Relaxed structures: Fm-3m Li2S(111) on I-42d CaGeN2(110)

4 cells of Li2S(111) on 2 of CaGeN2(110), with [1-21] along [001]; the film is strained by +1.9% and −4.0% in the plane and +0.6% along its normal. The learned potential PET-MAD placed the film on the substrate, for up to three pairs of terminations. DFT then relaxed up to 6 Å on each side of the interface, with the rest of the substrate held and the rest of the film rigid, and the same atoms of each slab alone.

The interface (20 Ca, 20 Ge, 48 Li, 40 N and 24 S atoms), relaxed in r2SCAN+rVV10:
152
Lattice="4.7829 5.2024 0 -5.6585 5.2024 0 0 0 51.2" pbc="T T F"
N -1.211 5.138 6.782
N 4.01 5.138 6.782
Ca -0.342 2.442 6.908
Ca -0.779 7.644 6.908
Ge -2.823 5.354 7.417
Ge 2.398 5.353 7.417
N -3.797 6.898 7.512
N 1.424 6.898 7.512
N -3.385 4.334 8.813
N 1.835 4.334 8.813
Ca -5.529 5.261 9.008
Ca -0.309 5.261 9.008
Ge 2.38 2.594 9.07
Ge 1.943 7.796 9.07
N -1.043 2.167 9.306
N -1.481 7.369 9.306
N 1.563 2.141 10.67
N 1.125 7.343 10.67
Ge -0.22 2.609 10.941
Ge -0.658 7.811 10.941
Ca -2.995 5.225 10.994
Ca 2.226 5.225 10.994
N -0.801 4.347 11.253
N -1.239 9.55 11.253
N -0.593 1.745 12.563
N -1.031 6.947 12.563
Ge 0 0 12.868
Ca -2.829 2.601 12.868
Ca 2.391 2.601 12.868
Ge -0.438 5.202 12.868
N -3.87 4.758 13.172
N 1.351 4.758 13.172
N -1.26 4.758 14.485
N 3.961 4.758 14.485
Ca -0.219 2.601 14.789
Ge -3.048 5.202 14.789
Ge 2.173 5.202 14.789
Ca -0.657 7.803 14.789
N -3.641 6.947 15.094
N 1.58 6.947 15.094
N -3.422 4.346 16.407
N 1.799 4.346 16.407
Ca 0 0 16.711
Ge -2.829 2.601 16.711
Ge 2.391 2.601 16.711
Ca -0.438 5.202 16.711
N -1.041 2.157 17.015
N -1.479 7.359 17.015
N 1.57 2.157 18.328
N 1.132 7.359 18.328
Ge -0.219 2.601 18.633
Ca -3.048 5.202 18.633
Ca 2.173 5.202 18.633
Ge -0.657 7.803 18.633
N -0.812 4.346 18.937
N -1.249 9.549 18.937
N -0.618 1.734 20.232
N -1.001 6.949 20.25
Ge -0.007 0.009 20.549
Ca -2.778 2.647 20.501
Ca -3.196 7.816 20.515
Ge -0.45 5.204 20.571
N -3.874 4.781 20.811
N 1.315 4.675 20.892
N 3.961 4.741 22.164
N -1.291 4.774 22.188
Ca -0.117 2.695 22.438
Ge -3.081 5.214 22.432
Ge 2.186 5.178 22.464
Ca -0.495 7.871 22.466
N 1.636 6.918 22.678
N -3.651 6.956 22.7
N -3.66 4.281 23.939
Ge -2.628 2.779 24.054
Ge -2.998 7.893 24.103
N 1.883 4.361 24.16
Ca 4.62 5.096 24.54
N -0.978 2.625 24.612
Ca -0.54 5.097 24.64
N -1.364 7.521 24.602
Li 2.238 4.592 26.332
Li -0.537 7.476 26.387
Li -1.231 2.944 26.516
Li -3.945 5.899 26.832
S -1.796 5.347 27.322
S 1.719 6.738 27.261
S -0.968 9.56 27.324
S 0.994 2.818 27.392
Li -3.476 3.695 28.136
Li -0.745 1.188 28.229
Li 0.336 5.008 28.215
Li -2.447 7.696 28.193
Li 0.944 2.84 29.816
Li -1.893 5.433 29.775
Li 1.835 6.747 29.786
Li -0.926 9.404 29.799
S -0.688 1.149 30.642
S -3.498 3.74 30.614
S -2.49 7.635 30.627
S 0.318 5.024 30.655
Li -1.266 3.319 31.47
Li 2.541 4.62 31.47
Li -4.095 5.921 31.47
Li -0.289 7.221 31.47
Li -0.672 1.125 33.096
Li -3.501 3.726 33.096
Li 0.305 5.026 33.096
Li -2.524 7.627 33.096
S -1.277 3.305 33.928
S 2.529 4.606 33.928
S -4.106 5.906 33.928
S -0.3 7.207 33.928
Li 0.946 2.886 34.758
Li -1.883 5.487 34.758
Li 1.923 6.788 34.758
Li -0.906 9.389 34.758
Li -1.289 3.292 36.384
Li 2.517 4.593 36.384
Li -4.119 5.893 36.384
Li -0.313 7.194 36.384
S 0.935 2.871 37.216
S -1.895 5.473 37.216
S 1.912 6.773 37.216
S -0.918 9.374 37.216
Li -0.648 1.152 38.046
Li -3.477 3.753 38.046
Li 0.329 5.054 38.046
Li -2.501 7.655 38.046
Li 0.922 2.859 39.672
Li -1.907 5.46 39.672
Li 1.899 6.76 39.672
Li -0.93 9.361 39.672
S -0.655 1.141 40.485
S -3.484 3.742 40.485
S 0.322 5.043 40.485
S -2.507 7.644 40.485
Li -1.258 3.326 41.326
Li 2.549 4.627 41.326
Li -4.087 5.927 41.326
Li -0.281 7.228 41.326
Li -0.662 1.133 42.928
Li -3.492 3.734 42.928
Li 0.314 5.034 42.928
Li -2.515 7.635 42.928
S -1.274 3.306 43.788
S 2.532 4.606 43.788
S -4.104 5.907 43.788
S -0.298 7.207 43.788
Li 0.948 2.885 44.469
Li -1.881 5.487 44.469
Li 1.925 6.787 44.469
Li -0.905 9.388 44.469

The strained slab of Fm-3m Li2S(111) alone (48 Li and 24 S atoms), relaxed in r2SCAN+rVV10:
72
Lattice="4.7829 5.2024 0 -5.6585 5.2024 0 0 0 32" pbc="T T F"
Li -1.282 3.288 7.1
Li 2.526 4.59 7.102
Li -4.109 5.892 7.103
Li -0.305 7.192 7.104
S 0.944 2.868 7.784
S -1.887 5.468 7.784
S 1.92 6.77 7.782
S -0.908 9.371 7.785
Li -0.648 1.136 8.645
Li -3.477 3.737 8.643
Li 0.328 5.038 8.642
Li -2.502 7.638 8.646
Li -1.903 5.45 10.246
Li 1.902 6.755 10.246
Li -0.931 9.353 10.246
Li 0.921 2.852 10.252
S -0.657 1.132 11.088
S -3.486 3.734 11.088
S 0.321 5.035 11.088
S -2.51 7.635 11.089
Li -1.259 3.319 11.901
Li 2.547 4.619 11.901
Li -4.088 5.92 11.901
Li -0.282 7.22 11.901
Li -0.665 1.124 13.526
Li -3.494 3.725 13.526
Li 0.312 5.025 13.526
Li -2.518 7.627 13.526
S -1.27 3.304 14.359
S 2.536 4.605 14.359
S -4.1 5.905 14.359
S -0.294 7.206 14.359
Li 0.953 2.885 15.189
Li -1.876 5.486 15.189
Li 1.93 6.787 15.189
Li -0.9 9.388 15.189
Li -1.283 3.291 16.814
Li 2.523 4.592 16.814
Li -4.112 5.892 16.814
Li -0.306 7.193 16.814
S 0.941 2.87 17.647
S -1.888 5.472 17.647
S 1.918 6.772 17.647
S -0.911 9.373 17.647
Li -0.641 1.151 18.477
Li -3.471 3.752 18.477
Li 0.336 5.053 18.477
Li -2.494 7.654 18.477
Li 0.929 2.858 20.102
Li -1.9 5.459 20.102
Li 1.906 6.76 20.102
Li -0.923 9.361 20.102
S -0.648 1.14 20.916
S -3.477 3.741 20.916
S 0.329 5.042 20.916
S -2.5 7.643 20.916
Li -1.251 3.325 21.757
Li 2.555 4.626 21.757
Li -4.08 5.926 21.757
Li -0.274 7.227 21.757
Li -0.656 1.132 23.359
Li -3.485 3.733 23.359
Li 0.321 5.033 23.359
Li -2.508 7.635 23.359
S -1.268 3.305 24.219
S 2.538 4.605 24.219
S -4.097 5.906 24.219
S -0.291 7.207 24.219
Li 0.955 2.884 24.9
Li -1.875 5.486 24.9
Li 1.931 6.786 24.9
Li -0.898 9.387 24.9
